Relaxed crystal structures

Ti2InPb (P4/mmm), relaxed in r2SCAN:
{"group": "P4/mmm", "cell": {"a": 4.343, "c": 4.301}, "sites": [["Ti", "2e", 0, 0.5, 0.5], ["In", "1a", 0, 0, 0], ["Pb", "1c", 0.5, 0.5, 0]]}

Ti2BC (Cmcm), relaxed in LDA:
{"group": "Cmcm", "cell": {"a": 3.111, "b": 17.303, "c": 2.993}, "sites": [["Ti", "4c", 0, 0.0704, 0.25], ["Ti", "4c", 0, 0.3088, 0.25], ["B", "4c", 0, 0.4729, 0.25], ["C", "4c", 0, 0.1888, 0.25]]}

Ti8B4C5 (Pmmm), no spin, relaxed in r2SCAN:
{"group": "Pmmm", "cell": {"a": 3.134, "b": 3.043, "c": 17.915}, "sites": [["Ti", "1a", 0, 0, 0], ["Ti", "2r", 0, 0.5, 0.1423], ["Ti", "2s", 0.5, 0, 0.2647], ["Ti", "2r", 0, 0.5, 0.3819], ["Ti", "1d", 0.5, 0, 0.5], ["B", "2t", 0.5, 0.5, 0.0493], ["B", "2s", 0.5, 0, 0.1002], ["C", "2r", 0, 0.5, 0.2578], ["C", "2s", 0.5, 0, 0.3788], ["C", "1g", 0, 0.5, 0.5]]}

Ti2BC (P21/m), relaxed in r2SCAN:
{"group": "P2_1/m", "cell": {"a": 5.247, "b": 3.053, "c": 10.723, "beta": 90.04}, "sites": [["Ti", "2e", 0.7432, 0.75, 0.1474], ["Ti", "2e", 0.2579, 0.25, 0.1516], ["Ti", "2e", 0.0952, 0.75, 0.3925], ["Ti", "2e", 0.5688, 0.25, 0.3831], ["B", "2e", 0.0823, 0.75, -0.0002], ["B", "2e", 0.5829, 0.25, 0.0042], ["C", "2e", 0.4157, 0.75, 0.2681], ["C", "2e", 0.2454, 0.25, 0.5004]]}

Ti2BC (P-3m1), no spin, relaxed in r2SCAN:
{"group": "P-3m1", "cell": {"a": 3.059, "c": 10.566}, "sites": [["Ti", "2c", 0, 0, 0.1547], ["Ti", "2d", "1/3", "2/3", 0.3766], ["B", "2d", "1/3", "2/3", 0.0024], ["C", "2d", "1/3", "2/3", 0.7251]]}

Ti2BC (C2/m), relaxed in r2SCAN:
{"group": "C2/m", "cell": {"a": 10.518, "b": 6.093, "c": 10.73, "beta": 90.04}, "sites": [["Ti", "4i", 0.7542, 0, 0.15], ["Ti", "4i", 0.2498, 0, 0.1545], ["Ti", "8j", 0.498, 0.257, 0.1507], ["Ti", "4i", 0.4103, 0, 0.3796], ["Ti", "4i", 0.9117, 0, 0.3736], ["Ti", "8j", 0.6745, 0.259, 0.3835], ["B", "4i", 0.9164, 0, 0.0036], ["B", "4i", 0.4167, 0, -0.0014], ["B", "8j", 0.1667, 0.2506, 0.0037], ["C", "4i", 0.0824, 0, 0.2723], ["C", "8j", 0.3344, 0.2491, 0.2697], ["C", "4i", 0.2551, 0, 0.5003]]}

Ti2BC (Pmmm), no spin, relaxed in r2SCAN:
{"group": "Pmmm", "cell": {"a": 3.162, "b": 3.038, "c": 17.524}, "sites": [["C", "1a", 0, 0, 0], ["Ti", "1f", 0.5, 0.5, 0], ["Ti", "2q", 0, 0, 0.1181], ["B", "2t", 0.5, 0.5, 0.1598], ["B", "2s", 0.5, 0, 0.2148], ["Ti", "2r", 0, 0.5, 0.2577], ["C", "2r", 0, 0.5, 0.3761], ["Ti", "2s", 0.5, 0, 0.3817], ["Ti", "1g", 0, 0.5, 0.5], ["C", "1d", 0.5, 0, 0.5]]}

Ti2GaGe (P4/mmm), relaxed in LDA:
{"group": "P4/mmm", "cell": {"a": 3.91, "c": 3.835}, "sites": [["Ti", "2e", 0, 0.5, 0.5], ["Ga", "1a", 0, 0, 0], ["Ge", "1c", 0.5, 0.5, 0]]}

Ti2BC (C2/m), relaxed in LDA:
{"group": "C2/m", "cell": {"a": 10.369, "b": 6.012, "c": 10.54, "beta": 90.03}, "sites": [["Ti", "4i", 0.7538, 0, 0.15], ["Ti", "4i", 0.25, 0, 0.1539], ["Ti", "8j", 0.4982, 0.2564, 0.1505], ["Ti", "4i", 0.4114, 0, 0.3796], ["Ti", "4i", 0.9117, 0, 0.3748], ["Ti", "8j", 0.674, 0.2586, 0.3834], ["B", "4i", 0.9164, 0, 0.0031], ["B", "4i", 0.4167, 0, -0.0017], ["B", "8j", 0.1667, 0.2506, 0.0031], ["C", "4i", 0.0824, 0, 0.2719], ["C", "8j", 0.3344, 0.2489, 0.2692], ["C", "4i", 0.2553, 0, 0.5003]]}
